Relaxed structures: RbScCr2O8

One point defect at a time was put into RbScCr2O8: Sc vacancy; H interstitial. The perfect cell has 48 atoms. Its lattice was held, and the atoms relaxed.

A neutral Sc vacancy in RbScCr2O8 (C2/m), 48-atom cell, spin-polarized, relaxed in r2SCAN (doubtful: the cell, or its vacuum, may be too small for this result):
{"group": "C2/m", "cell": {"a": 16.198, "b": 11.214, "c": 11.67, "beta": 129.35}, "sites": [["Cr", "4i", 0.0683, 0.5, 0.3954], ["Cr", "4i", 0.083, 0, 0.3709], ["Cr", "8j", 0.1777, 0.2428, 0.14], ["O", "4i", 0.0013, 0.5, 0.7762], ["O", "4i", 0.0302, 0.5, 0.5786], ["O", "4i", 0.0344, 0, 0.6776], ["O", "4i", 0.0789, 0, 0.228], ["O", "8j", 0.1048, 0.1262, 0.0293], ["O", "8j", 0.1287, 0.362, 0.045], ["O", "8j", 0.1407, 0.3797, 0.4695], ["O", "8j", 0.147, 0.1204, 0.4726], ["O", "8j", 0.1749, 0.2492, 0.2799], ["O", "8j", 0.2015, 0.2728, 0.8003], ["Rb", "4h", 0, 0.2216, 0.5], ["Rb", "4i", 0.2466, 0, 0.9939], ["Sc", "2a", 0, 0, 0], ["Sc", "4f", 0.25, 0.25, 0.5]]}

A neutral Sc vacancy in RbScCr2O8 (C2/m), 48-atom cell, spin-polarized, relaxed in PBEsol (doubtful: the cell, or its vacuum, may be too small for this result):
{"group": "C2/m", "cell": {"a": 16.046, "b": 11.17, "c": 11.905, "beta": 129.34}, "sites": [["Cr", "4i", 0.0601, 0.5, 0.3849], ["Cr", "4i", 0.0766, 0, 0.3633], ["Cr", "8j", 0.1872, 0.2392, 0.1498], ["O", "4i", 0.0178, 0.5, 0.785], ["O", "4i", 0.0321, 0.5, 0.5768], ["O", "4i", 0.0401, 0, 0.6781], ["O", "4i", 0.0668, 0, 0.2184], ["O", "8j", 0.1089, 0.1256, 0.0384], ["O", "8j", 0.1339, 0.3792, 0.4526], ["O", "8j", 0.1402, 0.3617, 0.061], ["O", "8j", 0.1424, 0.121, 0.4622], ["O", "8j", 0.189, 0.2447, 0.291], ["O", "8j", 0.1923, 0.2806, 0.7962], ["Rb", "4h", 0, 0.2198, 0.5], ["Rb", "4i", 0.2433, 0, 0.9897], ["Sc", "2a", 0, 0, 0], ["Sc", "4f", 0.25, 0.25, 0.5]]}

A neutral H interstitial in RbScCr2O8 (C2/m), 48-atom cell, spin-polarized, relaxed in r2SCAN:
49
Lattice="0.5279 5.6072 -8.082 0.5279 -5.6072 -8.082 -9.0508 5.6072 0.1097" pbc="T T T"
Rb -7.702 5.471 -15.975
O -3.341 4.222 -13.566
O -3.327 1.344 -13.549
O -7.898 4.089 -13.382
O -7.825 6.974 -13.395
O -1.167 0.022 -12.676
O -5.689 2.765 -12.63
Sc -3.68 2.8 -12.08
Sc -8.243 5.531 -11.896
O -1.688 2.774 -11.489
O -6.23 5.586 -11.387
O -4.066 1.354 -10.621
O 0.428 1.387 -10.566
O -4.027 4.256 -10.619
Cr -0.495 -2.893 -10.455
O 0.446 -1.503 -10.542
Cr -4.947 -0.033 -10.402
Cr -0.485 2.761 -10.375
Cr -4.948 5.616 -10.368
O -5.452 -0.084 -8.88
O -1.076 2.782 -8.893
O -1.234 -2.98 -8.835
O -5.438 5.633 -8.845
H -1.474 -3.874 -8.536
Rb -4.026 2.764 -8.067
Rb -4.19 8.462 -8.051
Rb -8.452 5.543 -7.903
O -2.334 -0.065 -7.196
O -2.247 5.761 -7.205
O -7.02 2.732 -7.148
O -6.99 8.399 -7.101
Cr -2.914 -0.043 -5.71
Cr -2.871 5.644 -5.727
Cr -7.482 2.742 -5.614
O -3.751 4.241 -5.576
Cr -7.489 8.36 -5.577
O -3.828 1.33 -5.519
O -8.412 4.086 -5.341
O -8.381 6.985 -5.346
O -1.705 -0.052 -4.605
O -6.174 2.791 -4.624
Sc -4.177 2.799 -4.079
Sc -8.767 5.552 -3.863
O -2.22 2.724 -3.494
O -6.741 5.556 -3.355
O -4.577 1.372 -2.571
O -4.526 4.25 -2.603
O -0.057 -1.506 -2.506
O -0.037 1.362 -2.505

A neutral H interstitial in RbScCr2O8 (C2/m), 48-atom cell, spin-polarized, relaxed in PBEsol:
49
Lattice="0.4278 5.5848 -8.0118 0.4278 -5.5848 -8.0118 -9.2198 5.5848 -0.0144" pbc="T T T"
Rb -8.043 5.43 -15.961
O -3.479 1.344 -13.476
O -3.481 4.202 -13.513
O -8.153 4.065 -13.331
O -8.019 6.921 -13.345
O -1.263 0.064 -12.674
O -5.872 2.768 -12.728
Sc -3.913 2.807 -12.047
Sc -8.574 5.509 -11.887
O -1.969 2.764 -11.336
O -6.636 5.523 -11.196
O -4.4 1.377 -10.615
O -4.332 4.255 -10.615
O 0.176 1.369 -10.464
O 0.135 -1.511 -10.436
Cr -5.25 -0.027 -10.369
Cr -0.759 -2.916 -10.295
Cr -0.727 2.752 -10.263
Cr -5.253 5.605 -10.311
O -5.662 -0.111 -8.816
O -1.278 2.789 -8.762
O -1.428 -3.041 -8.67
O -5.608 5.646 -8.746
H -1.675 -3.933 -8.293
Rb -4.24 2.745 -8.069
Rb -4.405 8.446 -8.058
Rb -8.687 5.535 -7.951
O -2.403 -0.079 -7.258
O -7.298 2.687 -7.308
O -2.286 5.841 -7.266
O -7.226 8.392 -7.215
Cr -2.946 -0.046 -5.755
Cr -2.893 5.657 -5.772
Cr -7.625 2.718 -5.735
Cr -7.64 8.329 -5.661
O -3.731 4.226 -5.63
O -3.844 1.339 -5.549
O -8.549 4.058 -5.407
O -8.499 6.936 -5.401
O -6.221 2.812 -4.881
O -1.7 -0.053 -4.686
Sc -4.297 2.801 -4.157
Sc -8.984 5.504 -3.964
O -2.411 2.669 -3.371
O -7.017 5.536 -3.304
O -4.844 1.396 -2.689
O -4.73 4.248 -2.72
O -0.192 -1.497 -2.496
O -0.193 1.354 -2.513
